Relaxed structures from a DFT study of interstitial H in amorphous Ga-Zn oxide (Ga:Zn = 1:1)

They can include metastable forms and reference structures, such as a clean host or a free molecule. Learned potentials proposed many of the starting structures, and made any amorphous part.

A periodic cell (Ga36HO90Zn36, charge -1), relaxed in r2SCAN:
163
Lattice="12.613 0 0 0 12.613 0 0 0 12.613" pbc="T T T"
O 4.402 5.877 0.009
O 4.589 8.746 0.041
O 12.018 10.585 0.008
O 10.375 0.676 0.12
O 2.57 10.433 0.159
Zn 6.054 7.006 0.368
O 12.61 7.433 0.528
O 8.571 10.983 0.561
O 6.437 1.196 0.798
Zn 6.746 3.119 0.846
O 7.026 8.633 1.028
O 0.83 3.115 1.111
Zn 9.092 5.242 1.102
O 3.878 0.12 1.195
Zn 3.969 2.113 1.281
O 8.513 3.475 1.32
O 11.125 5.091 1.289
Zn 0.139 1.31 1.419
Zn 9.436 1.836 1.411
Zn 8.991 8.638 1.352
Ga 3.428 9.296 1.463
Ga 4.383 5.273 1.752
Ga 12.014 10.986 1.785
O 0.802 12.199 1.795
Ga 5.616 12.522 1.907
O 5.204 3.589 1.981
O 5.751 6.413 2.244
Ga 0.444 7.878 2.243
Ga 8.782 11.477 2.349
O 11.225 2.044 2.39
O 2.749 5.162 2.444
O 8.814 6.724 2.357
O 2.267 8.197 2.442
Ga 1.865 3.616 2.551
Ga 11.507 3.832 2.571
Zn 2.529 12.344 2.554
O 6.843 11.456 2.733
O 10.666 11.735 2.707
Zn 6.557 9.543 2.809
O 12.307 9.484 2.835
O 4.582 9.739 2.838
O 8.714 0.714 2.878
O 2.767 2.03 2.872
O 8.913 9.677 2.977
Ga 7.19 6.735 3.347
Zn 10.416 6.388 3.52
O 12.357 6.694 3.496
O 5.239 0.896 3.561
Zn 10.585 0.738 3.735
O 0.426 3.941 3.666
Zn 5.919 3.784 3.79
O 10.286 4.392 3.896
Zn 7.163 0.845 4.028
O 2.789 11.36 4.143
O 7.086 8.337 4.256
Ga 3.835 1.769 4.441
Zn 2.402 7.778 4.366
O 6.997 5.323 4.507
Ga 12.181 10.037 4.644
Ga 4.146 10.257 4.591
Zn 8.537 4.084 4.689
Ga 0.562 5.504 4.68
Ga 8.915 8.982 4.721
O 7.263 2.666 4.796
O 9.611 7.254 5.04
O 4.452 3.436 5.069
O 12.536 11.802 5.076
O 2.195 6.059 5.186
O 10.485 9.947 5.277
O 0.746 8.833 5.383
O 10.422 1.628 5.487
O 2.575 1.217 5.567
Zn 1.761 12.138 5.604
Zn 10.924 3.515 5.68
O 3.423 8.854 5.657
O 5.536 10.617 5.719
O 7.687 12.563 5.717
H 5.485 7.392 5.882
Zn 3.268 4.711 6.091
O 12.235 4.846 6.122
Zn 6.283 5.943 6.334
Zn 6.45 8.831 6.323
Zn 6.008 2.747 6.353
O 8.248 9.634 6.417
Zn 11.753 0.234 6.484
Ga 8.98 0.951 6.502
O 9.354 4.533 6.509
Ga 9.369 6.407 6.643
Ga 6.146 12.082 6.629
Ga 1.883 9.322 6.705
O 5.247 1.094 6.847
Ga 9.812 10.433 6.932
O 7.749 6.873 7.269
O 1.989 11.034 7.284
Zn 2.221 1.747 7.367
O 2.342 3.662 7.428
O 6.523 4.232 7.425
O 4.352 5.761 7.39
Zn 4.11 7.691 7.442
O 10.023 12.223 7.354
O 0.346 1.223 7.464
O 10.856 6.752 7.771
Ga 12.037 5.324 7.862
O 8.509 1.862 7.993
Zn 8.344 3.805 8.066
O 2.272 8.256 8.141
O 5.641 8.645 8.218
O 10.98 9.823 8.211
O 6.002 11.928 8.5
O 3.072 0.598 8.744
Ga 4.894 0.896 8.743
O 11.295 3.875 8.716
Ga 5.13 4.716 8.713
Zn 12.353 2.179 8.935
O 0.906 5.795 8.853
Zn 7.102 7.501 8.998
Ga 10.764 8.168 8.96
Ga 2.34 11.558 9.039
O 4.891 2.839 9.122
Ga 2.045 4.285 9.084
Zn 9.205 0.67 9.333
Zn 5.554 10.235 9.316
Ga 1.237 7.524 9.472
Zn 11.625 11.257 9.551
O 9.064 7.886 9.679
O 11.123 0.795 9.791
O 6.237 5.832 9.76
O 1.217 2.95 10.034
O 8.739 4.246 9.968
O 3.523 4.84 10.06
O 12.25 8.232 10.079
O 3.707 10.723 10.146
O 0.861 11.311 10.097
Ga 10.549 4.22 10.382
O 9.915 11.018 10.464
O 6.843 9.433 10.677
O 4.985 0.856 10.808
Zn 8.787 9.507 10.811
Ga 4.592 2.78 10.94
Ga 7.23 4.806 10.906
O 2.415 7.505 10.884
O 8.139 0.409 10.954
O 10.985 5.845 11.158
Zn 3.2 9.192 11.255
Zn 9.343 6.861 11.373
Ga 11.507 1.394 11.484
Ga 2.948 5.85 11.538
O 11.372 3.188 11.613
O 6.194 3.466 11.609
Ga 6.528 0.404 11.743
Ga 1.375 3.003 11.9
O 1.299 5.029 11.945
Ga 9.4 11.97 11.936
O 0.633 1.065 12.038
Zn 11.773 8.797 11.972
Zn 3.896 11.837 11.954
Zn 0.985 11.611 12.072
O 3.268 2.806 12.204
O 7.8 5.98 12.239
O 9.838 8.491 12.277
Ga 6.247 9.703 12.384
Ga 12.258 5.691 12.538
O 5.772 11.448 12.506

A periodic cell (Ga36HO90Zn36, charge -1), relaxed in HSE06:
163
Lattice="12.613 0 0 0 12.613 0 0 0 12.613" pbc="T T T"
O 4.573 8.752 0.043
O 12.024 10.568 0.035
O 10.38 0.678 0.112
O 2.567 10.44 0.176
Zn 6.072 6.986 0.367
O 12.605 7.424 0.537
O 8.577 10.989 0.566
O 6.427 1.192 0.793
Zn 6.745 3.111 0.843
O 7.011 8.632 1.021
O 0.849 3.109 1.099
Zn 9.095 5.232 1.104
O 3.889 0.117 1.208
Zn 3.965 2.112 1.284
O 8.511 3.468 1.312
O 11.13 5.081 1.287
Zn 0.14 1.318 1.412
Zn 9.437 1.833 1.407
Zn 8.972 8.633 1.352
Ga 3.424 9.289 1.47
Ga 4.384 5.271 1.733
Ga 12.017 10.989 1.805
O 0.79 12.21 1.815
Ga 5.619 12.537 1.924
O 5.206 3.594 1.972
O 5.756 6.397 2.234
Ga 0.441 7.88 2.244
O 11.225 2.052 2.384
O 2.757 5.158 2.425
O 8.807 6.715 2.356
O 2.259 8.199 2.444
Ga 8.78 11.474 2.35
Ga 1.862 3.626 2.543
Zn 2.524 12.329 2.546
Ga 11.498 3.835 2.576
O 6.839 11.457 2.728
O 10.66 11.734 2.711
Zn 6.551 9.545 2.804
O 12.32 9.487 2.846
O 4.575 9.726 2.844
O 8.707 0.709 2.871
O 2.767 2.048 2.872
O 8.914 9.678 2.977
Ga 7.185 6.735 3.343
Zn 10.409 6.384 3.526
O 12.351 6.699 3.496
O 5.243 0.912 3.562
Zn 10.57 0.749 3.72
O 0.422 3.952 3.651
Zn 5.904 3.792 3.789
O 10.278 4.389 3.896
Zn 7.17 0.857 4.04
O 2.812 11.365 4.14
O 7.089 8.335 4.24
Ga 3.828 1.775 4.434
Zn 2.403 7.776 4.373
O 6.984 5.332 4.506
Ga 4.153 10.252 4.593
Zn 8.522 4.099 4.702
Ga 0.555 5.508 4.673
Ga 8.913 8.975 4.712
Ga 12.194 10.021 4.656
O 7.251 2.681 4.786
O 9.6 7.248 5.039
O 4.443 3.435 5.067
O 12.557 11.777 5.089
O 2.192 6.045 5.162
O 10.498 9.916 5.272
O 0.758 8.825 5.399
O 10.418 1.626 5.482
O 2.589 1.207 5.569
Zn 1.783 12.123 5.606
Zn 10.919 3.52 5.676
O 3.426 8.858 5.655
O 5.532 10.632 5.723
O 7.679 12.583 5.736
H 5.486 7.418 5.882
Zn 3.26 4.714 6.098
O 12.235 4.851 6.115
Zn 5.999 2.753 6.343
Zn 6.29 5.946 6.34
Zn 6.453 8.854 6.33
O 8.258 9.638 6.399
Zn 11.768 0.242 6.462
Ga 9 0.931 6.513
O 9.355 4.538 6.508
Ga 9.371 6.41 6.642
Ga 6.139 12.093 6.637
Ga 1.897 9.316 6.713
O 5.252 1.102 6.865
Ga 9.826 10.423 6.913
O 7.757 6.866 7.273
O 2.003 11.021 7.294
O 10.05 12.207 7.323
Zn 2.214 1.753 7.359
O 2.339 3.668 7.437
O 6.519 4.222 7.435
O 4.369 5.758 7.38
O 0.339 1.24 7.459
Zn 4.121 7.687 7.452
O 10.854 6.755 7.766
Ga 12.036 5.33 7.852
O 8.53 1.861 7.988
Zn 8.341 3.803 8.062
O 2.272 8.241 8.14
O 5.645 8.648 8.227
O 10.967 9.818 8.21
O 5.99 11.929 8.501
O 3.069 0.596 8.745
Ga 4.886 0.897 8.746
O 11.3 3.888 8.714
Ga 5.126 4.715 8.716
O 0.897 5.797 8.847
Zn 12.349 2.185 8.935
Zn 7.099 7.493 8.993
Ga 10.764 8.168 8.957
Ga 2.338 11.561 9.044
O 4.877 2.847 9.135
Ga 2.038 4.292 9.088
Zn 5.552 10.238 9.324
Zn 9.191 0.732 9.374
Ga 1.232 7.52 9.47
Zn 11.61 11.266 9.534
O 9.068 7.888 9.678
O 11.112 0.807 9.796
O 6.244 5.821 9.759
O 1.212 2.961 10.039
O 8.746 4.238 9.966
O 3.51 4.878 10.037
O 12.246 8.228 10.072
O 0.852 11.318 10.088
O 3.695 10.722 10.154
Ga 10.555 4.225 10.376
O 9.928 11.006 10.486
O 6.84 9.439 10.685
O 5.007 0.854 10.802
Zn 8.785 9.504 10.816
Ga 4.617 2.759 10.948
Ga 7.241 4.8 10.898
O 2.396 7.511 10.889
O 8.143 0.399 10.974
O 10.988 5.837 11.166
Zn 3.181 9.196 11.268
Zn 9.352 6.863 11.363
Ga 11.511 1.4 11.484
Ga 2.946 5.859 11.529
O 11.364 3.187 11.601
O 6.207 3.466 11.605
Ga 6.531 0.386 11.751
Ga 1.392 3.003 11.896
O 1.305 5.031 11.949
Ga 9.414 11.962 11.945
O 0.63 1.062 12.035
Zn 11.764 8.787 11.981
Zn 3.901 11.82 11.973
Zn 0.959 11.601 12.063
O 3.281 2.799 12.193
O 7.812 5.971 12.227
O 9.83 8.484 12.282
Ga 6.227 9.694 12.38
Ga 12.262 5.685 12.541
O 5.773 11.44 12.501
O 4.399 5.883 12.611

A periodic cell (Ga36HO90Zn36, charge -1), relaxed in r2SCAN:
163
Lattice="12.613 0 0 0 12.613 0 0 0 12.613" pbc="T T T"
O 4.355 8.779 0.122
O 10.336 0.687 0.174
Zn 6.318 6.818 0.312
O 12.551 7.533 0.551
O 8.617 10.959 0.625
O 6.541 1.092 0.817
Zn 6.803 3.015 0.885
O 6.903 8.588 1.004
O 0.888 3.237 1.144
O 3.935 0.132 1.233
Zn 9.109 5.24 1.152
Zn 3.81 2.073 1.315
O 11.145 5.13 1.301
Zn 8.899 8.775 1.283
O 8.535 3.471 1.421
Zn 9.497 1.843 1.533
Zn 0.4 1.391 1.565
Ga 4.511 5.18 1.653
Ga 11.993 11.087 1.704
O 5.186 3.459 1.942
Ga 3.895 8.524 1.882
O 0.759 12.242 2.017
Ga 5.599 12.597 2.021
O 6.124 6.006 2.074
Zn 2.555 11.583 2.067
Ga 0.39 7.977 2.288
O 11.331 2.057 2.441
O 8.829 6.778 2.368
Ga 8.774 11.541 2.396
O 2.924 5.305 2.489
O 2.174 8.274 2.497
Ga 1.905 3.828 2.583
Ga 11.537 3.864 2.583
O 10.63 11.701 2.71
O 12.217 9.569 2.776
O 4.682 9.887 2.846
O 6.866 11.549 2.802
O 2.718 2.225 2.914
Zn 6.616 9.613 2.901
O 8.783 0.753 3.001
H 4.398 7.35 2.953
O 8.715 9.667 3.011
Ga 7.229 6.709 3.377
Zn 10.408 6.432 3.516
O 12.314 6.776 3.526
O 5.253 0.961 3.631
O 0.445 4.101 3.668
Zn 10.75 0.688 3.783
Zn 5.916 3.712 3.751
O 10.286 4.425 3.903
O 2.732 11.244 3.992
Zn 7.193 0.824 4.099
Zn 2.942 7.323 4.081
Ga 3.767 1.783 4.398
O 6.93 8.258 4.386
O 6.953 5.309 4.554
Ga 12.102 10.146 4.579
Ga 4.094 10.23 4.603
Zn 8.545 4.058 4.652
Ga 0.515 5.637 4.739
O 7.265 2.671 4.824
Ga 8.872 8.992 4.75
O 9.558 7.277 5.044
O 12.428 11.945 4.999
O 4.474 3.418 5.081
O 2.21 6.015 5.228
O 10.385 10.07 5.186
O 0.5 8.915 5.439
Zn 1.724 12.132 5.371
O 10.422 1.674 5.516
O 3.448 8.684 5.542
O 2.61 1.159 5.592
Zn 10.915 3.552 5.696
O 5.476 10.642 5.743
O 7.679 12.554 5.806
Zn 3.294 4.658 6.075
O 12.203 4.904 6.147
Zn 5.997 2.711 6.356
Zn 6.385 5.709 6.386
Zn 6.462 8.951 6.369
O 8.251 9.657 6.443
Zn 11.806 0.321 6.521
Ga 9.012 0.95 6.529
O 9.297 4.572 6.513
Ga 1.854 9.26 6.522
Ga 9.289 6.442 6.648
Ga 6.114 12.083 6.692
O 5.249 1.098 6.945
Ga 9.815 10.494 6.885
O 2.093 10.99 7.088
O 4.546 5.823 7.214
O 7.62 6.949 7.188
Zn 2.242 1.742 7.372
O 10.091 12.252 7.378
O 0.339 1.386 7.465
O 2.447 3.674 7.476
O 6.521 4.113 7.547
Zn 3.963 7.66 7.48
O 10.761 6.763 7.785
Ga 11.973 5.364 7.888
O 8.518 1.84 8.023
O 2.182 8.243 8.043
Zn 8.394 3.761 8.085
O 5.563 8.59 8.08
O 10.939 9.826 8.154
O 5.939 11.861 8.549
O 11.28 3.892 8.735
Ga 5.084 4.725 8.734
O 3.035 0.558 8.759
Ga 4.848 0.872 8.797
O 0.852 5.849 8.848
Ga 10.716 8.208 8.944
Ga 2.327 11.47 8.88
Zn 12.358 2.192 9.021
Zn 7.029 7.506 9.01
Ga 2.013 4.357 9.081
O 4.794 2.866 9.215
Zn 5.388 10.148 9.287
Zn 9.204 0.738 9.413
Ga 1.19 7.595 9.456
Zn 11.521 11.281 9.451
O 9.009 7.895 9.641
O 6.257 5.806 9.765
O 11.109 0.854 9.892
O 3.486 5.11 9.915
O 0.767 11.363 9.861
O 8.779 4.192 9.976
O 3.6 10.602 10.034
O 1.219 3.037 10.064
O 12.194 8.287 10.069
Ga 10.582 4.245 10.415
O 9.863 10.973 10.451
O 6.702 9.223 10.628
O 5.008 0.831 10.849
Zn 8.651 9.514 10.758
Ga 7.27 4.749 10.874
O 2.344 7.64 10.891
O 8.168 0.36 10.992
Ga 4.651 2.719 11.029
O 11.028 5.884 11.146
Zn 9.396 6.896 11.33
Ga 2.974 6.001 11.497
Zn 2.907 9.382 11.488
Ga 11.483 1.455 11.605
O 11.408 3.254 11.673
O 6.235 3.46 11.662
Ga 6.567 0.281 11.78
Zn 0.87 11.778 11.783
Ga 1.37 3.11 11.922
Zn 3.892 11.946 11.88
O 1.344 5.14 11.967
Zn 11.716 8.893 11.97
Ga 9.46 11.916 11.971
O 0.631 1.158 12.099
O 3.271 2.863 12.214
O 7.926 5.913 12.18
O 9.775 8.542 12.237
Ga 6.03 9.561 12.327
O 5.736 11.337 12.35
O 11.943 10.731 12.524
Ga 12.275 5.783 12.558
O 4.453 5.952 12.586
O 2.404 10.907 12.606

A periodic cell (Ga36HO90Zn36, charge -1), relaxed in HSE06:
163
Lattice="12.613 0 0 0 12.613 0 0 0 12.613" pbc="T T T"
O 4.353 8.787 0.13
O 10.333 0.688 0.157
Zn 6.324 6.812 0.322
O 12.553 7.523 0.559
O 8.618 10.96 0.625
O 6.522 1.1 0.81
Zn 6.787 3.023 0.875
O 6.896 8.59 0.998
O 0.892 3.227 1.134
O 3.94 0.133 1.244
Zn 9.109 5.238 1.151
Zn 3.815 2.078 1.319
O 11.147 5.127 1.3
Zn 8.886 8.775 1.282
O 8.523 3.474 1.395
Zn 0.371 1.389 1.548
Zn 9.483 1.85 1.5
Ga 4.502 5.193 1.651
Ga 11.989 11.085 1.732
O 5.183 3.477 1.94
Ga 3.893 8.511 1.883
Ga 5.602 -0.001 2.028
O 0.751 12.246 2.015
O 6.115 6.013 2.084
Zn 2.546 11.599 2.073
Ga 0.391 7.974 2.289
O 11.313 2.071 2.421
O 8.825 6.772 2.371
Ga 8.767 11.539 2.39
O 2.905 5.296 2.451
O 2.17 8.283 2.503
Ga 1.896 3.824 2.573
Ga 11.53 3.868 2.583
O 10.619 11.711 2.72
O 12.229 9.566 2.791
O 6.86 11.551 2.795
O 2.725 2.238 2.916
H 4.378 7.31 2.919
Zn 6.622 9.612 2.9
O 4.689 9.848 2.864
O 8.761 0.755 2.969
O 8.718 9.672 3.014
Ga 7.228 6.71 3.38
Zn 10.406 6.423 3.52
O 12.314 6.773 3.523
O 5.256 0.976 3.628
O 0.438 4.099 3.656
Zn 10.69 0.723 3.753
Zn 5.905 3.725 3.755
O 10.282 4.417 3.902
O 2.761 11.243 3.991
Zn 7.196 0.836 4.104
Zn 2.91 7.367 4.11
Ga 3.766 1.791 4.396
O 6.942 8.257 4.382
O 6.949 5.319 4.558
Ga 12.135 10.11 4.601
Ga 4.109 10.225 4.605
Zn 8.536 4.073 4.668
Ga 0.515 5.631 4.729
Ga 8.881 8.982 4.742
O 7.257 2.683 4.812
O 9.553 7.265 5.043
O 12.475 11.888 5.03
O 4.468 3.421 5.083
O 2.21 5.999 5.203
O 10.418 10.015 5.189
O 0.541 8.881 5.448
Zn 1.761 12.113 5.382
O 10.415 1.669 5.502
O 2.625 1.152 5.591
O 3.464 8.692 5.558
Zn 10.919 3.554 5.691
O 5.479 10.658 5.747
O 7.674 12.576 5.817
Zn 3.291 4.665 6.087
O 12.207 4.909 6.142
Zn 5.991 2.713 6.345
Zn 6.395 5.706 6.399
Zn 6.475 8.982 6.368
O 8.268 9.666 6.422
Zn 11.823 0.323 6.485
Ga 9.032 0.929 6.539
O 9.304 4.572 6.514
Ga 1.872 9.252 6.547
Ga 9.3 6.44 6.648
Ga 6.112 12.097 6.697
Ga 9.841 10.477 6.868
O 5.252 1.104 6.955
O 2.104 10.974 7.11
O 4.552 5.82 7.225
O 7.638 6.94 7.192
O 10.12 12.231 7.341
O 0.32 1.42 7.439
Zn 2.227 1.749 7.361
O 2.447 3.681 7.489
O 6.521 4.105 7.549
Zn 3.979 7.657 7.51
O 10.768 6.765 7.781
Ga 11.981 5.369 7.88
O 8.545 1.836 8.019
Zn 8.392 3.755 8.082
O 2.192 8.227 8.058
O 5.581 8.597 8.078
O 10.932 9.818 8.161
O 5.931 11.87 8.547
O 11.283 3.911 8.736
Ga 5.084 4.72 8.736
O 3.029 0.557 8.754
Ga 4.836 0.872 8.796
O 0.853 5.847 8.847
Ga 10.722 8.201 8.945
Ga 2.325 11.472 8.895
Zn 12.348 2.2 9.01
Zn 7.035 7.499 9.003
Ga 2.013 4.357 9.091
O 4.789 2.869 9.217
Zn 5.395 10.154 9.293
Zn 9.188 0.779 9.449
Zn 11.51 11.287 9.442
Ga 1.192 7.585 9.465
O 9.018 7.896 9.641
O 6.26 5.798 9.759
O 11.099 0.867 9.887
O 3.482 5.11 9.922
O 0.758 11.372 9.862
O 8.778 4.194 9.974
O 3.599 10.597 10.03
O 1.208 3.043 10.069
O 12.197 8.278 10.067
Ga 10.581 4.253 10.41
O 9.863 10.976 10.462
O 6.702 9.234 10.638
O 5.009 0.835 10.844
Zn 8.656 9.51 10.759
Ga 7.272 4.749 10.869
O 2.338 7.636 10.9
O 8.158 0.356 11.008
Ga 4.654 2.718 11.025
O 11.026 5.881 11.156
Zn 9.398 6.898 11.327
Ga 2.971 5.999 11.501
Zn 2.914 9.383 11.487
Ga 11.478 1.462 11.595
O 6.233 3.464 11.648
O 11.38 3.252 11.666
Ga 6.554 0.283 11.782
Zn 0.851 11.766 11.793
Ga 1.38 3.103 11.921
Zn 3.893 11.949 11.897
O 1.343 5.137 11.97
Zn 11.712 8.885 11.982
Ga 9.457 11.915 11.974
O 0.617 1.158 12.092
O 3.274 2.85 12.207
O 7.926 5.911 12.172
O 9.772 8.538 12.24
Ga 6.023 9.566 12.329
O 5.735 11.338 12.344
Ga 12.277 5.777 12.56
O 4.45 5.958 12.585
O 11.944 10.716 12.556
O 2.401 10.915 12.598

A periodic cell (Ga36HO90Zn36, charge -1), relaxed in r2SCAN:
163
Lattice="12.613 0 0 0 12.613 0 0 0 12.613" pbc="T T T"
O 12.075 10.718 0.023
O 10.273 0.731 0.159
O 4.368 8.887 0.2
Zn 6.177 6.924 0.411
O 12.585 7.495 0.59
O 8.572 10.962 0.577
O 6.608 1.114 0.846
Zn 6.756 3.053 0.892
O 6.942 8.633 1.028
O 3.967 0.233 1.115
O 0.842 3.209 1.152
Zn 9.089 5.222 1.181
Zn 3.83 2.151 1.269
O 11.125 5.121 1.345
Zn 8.912 8.698 1.346
Zn 0.336 1.353 1.517
O 8.495 3.465 1.464
Zn 2.605 11.46 1.514
Zn 9.404 1.807 1.553
Ga 4.42 5.275 1.732
Ga 12.12 11.059 1.805
Ga 3.468 9.336 1.909
Ga 5.583 0.01 1.987
O 5.191 3.563 1.966
O 0.931 12.284 2.232
O 5.852 6.315 2.26
Ga 0.517 7.855 2.305
O 11.287 1.998 2.412
O 8.794 6.744 2.406
Ga 8.736 11.472 2.354
O 2.807 5.26 2.466
Ga 1.877 3.756 2.592
Ga 11.524 3.802 2.581
O 2.321 7.986 2.594
O 10.652 11.687 2.625
O 6.751 11.422 2.707
O 12.435 9.521 2.802
O 2.762 2.188 2.884
Zn 6.587 9.496 2.919
O 8.725 0.645 2.997
O 8.759 9.667 3.034
O 4.712 9.202 3.311
Ga 7.201 6.717 3.438
Zn 10.43 6.359 3.511
O 5.28 0.941 3.63
O 12.344 6.719 3.556
O 0.42 3.985 3.701
Zn 10.671 0.632 3.754
Zn 5.929 3.733 3.766
O 10.301 4.366 3.916
Zn 1.566 12.562 4.145
Zn 7.193 0.801 4.157
Ga 3.821 1.808 4.401
Zn 2.543 7.66 4.461
O 7.089 8.238 4.495
O 6.98 5.287 4.577
Ga 12.309 9.996 4.611
Zn 8.571 4.03 4.687
Ga 0.528 5.532 4.745
O 7.27 2.661 4.793
Ga 8.969 8.943 4.75
O 2.957 11.22 4.76
Ga 4.33 10.016 4.896
O 12.525 11.836 4.872
O 4.501 3.412 5.113
O 9.662 7.227 5.061
O 10.597 9.89 5.186
O 2.185 5.978 5.279
O 2.438 1.17 5.355
O 0.84 8.796 5.377
O 10.489 1.608 5.458
Zn 10.97 3.472 5.707
H 2.733 11.414 5.711
O 7.801 12.551 5.845
O 3.536 8.618 5.892
O 5.716 10.544 5.93
Zn 3.32 4.676 6.1
O 12.205 4.857 6.175
Zn 12.096 0.212 6.418
Zn 6.058 2.689 6.361
Zn 6.429 5.71 6.411
O 8.428 9.645 6.45
O 9.341 4.553 6.523
Zn 6.691 8.83 6.516
Ga 9.211 0.842 6.575
Ga 9.357 6.421 6.663
Ga 1.902 9.272 6.756
Ga 6.26 12.078 6.764
O 5.269 1.054 6.869
Ga 10.021 10.393 6.86
Zn 2.208 1.668 7.214
O 7.684 6.944 7.22
O 2.03 10.999 7.191
O 4.589 5.811 7.255
O 10.364 12.154 7.324
O 0.283 1.551 7.351
O 2.505 3.607 7.466
O 6.582 4.097 7.543
Zn 4.037 7.649 7.643
O 10.794 6.738 7.847
Ga 12.005 5.334 7.911
O 8.608 1.85 7.953
Zn 8.447 3.78 8.095
O 2.204 8.186 8.205
O 5.67 8.562 8.188
O 11.05 9.731 8.192
O 6.032 11.944 8.612
O 3.054 0.602 8.689
Ga 4.867 0.911 8.748
Ga 5.134 4.712 8.729
O 11.252 3.897 8.768
O 0.883 5.781 8.892
Ga 2.329 11.521 8.909
Zn 12.349 2.19 8.998
Ga 10.75 8.159 9.044
Ga 2.057 4.279 9.073
Zn 7.098 7.487 9.1
O 4.838 2.871 9.171
Zn 5.51 10.184 9.304
Zn 11.405 11.413 9.296
Zn 9.115 1.059 9.549
Ga 1.198 7.511 9.576
O 9.034 7.877 9.726
O 0.659 11.552 9.699
O 6.295 5.783 9.772
O 11.033 0.969 9.903
O 3.668 10.599 9.914
O 8.764 4.1 10.047
O 3.511 5.028 9.965
O 1.212 2.987 10.062
O 12.218 8.225 10.178
Ga 10.578 4.269 10.443
O 9.949 10.935 10.522
O 6.756 9.253 10.691
O 5.025 0.908 10.809
Ga 7.264 4.753 10.935
Zn 8.69 9.518 10.851
O 8.157 0.382 10.996
Ga 4.607 2.788 10.988
O 2.391 7.614 10.972
O 10.979 5.898 11.201
Zn 9.347 6.901 11.445
Zn 3.048 9.392 11.414
Ga 2.986 5.958 11.54
Ga 11.431 1.52 11.626
Zn 0.712 11.826 11.588
Zn 3.933 12.044 11.623
O 11.457 3.317 11.708
O 6.217 3.438 11.656
Ga 6.556 0.351 11.788
Ga 1.322 3.14 11.921
O 1.315 5.13 11.965
Zn 11.756 8.9 12.046
Ga 9.445 11.934 11.961
O 0.556 1.141 12.138
O 3.234 2.905 12.181
O 2.374 11.105 12.174
O 7.849 5.926 12.265
O 9.826 8.533 12.321
O 5.72 11.397 12.261
Ga 6.042 9.628 12.375
Ga 12.254 5.763 12.588
O 4.473 5.902 12.601
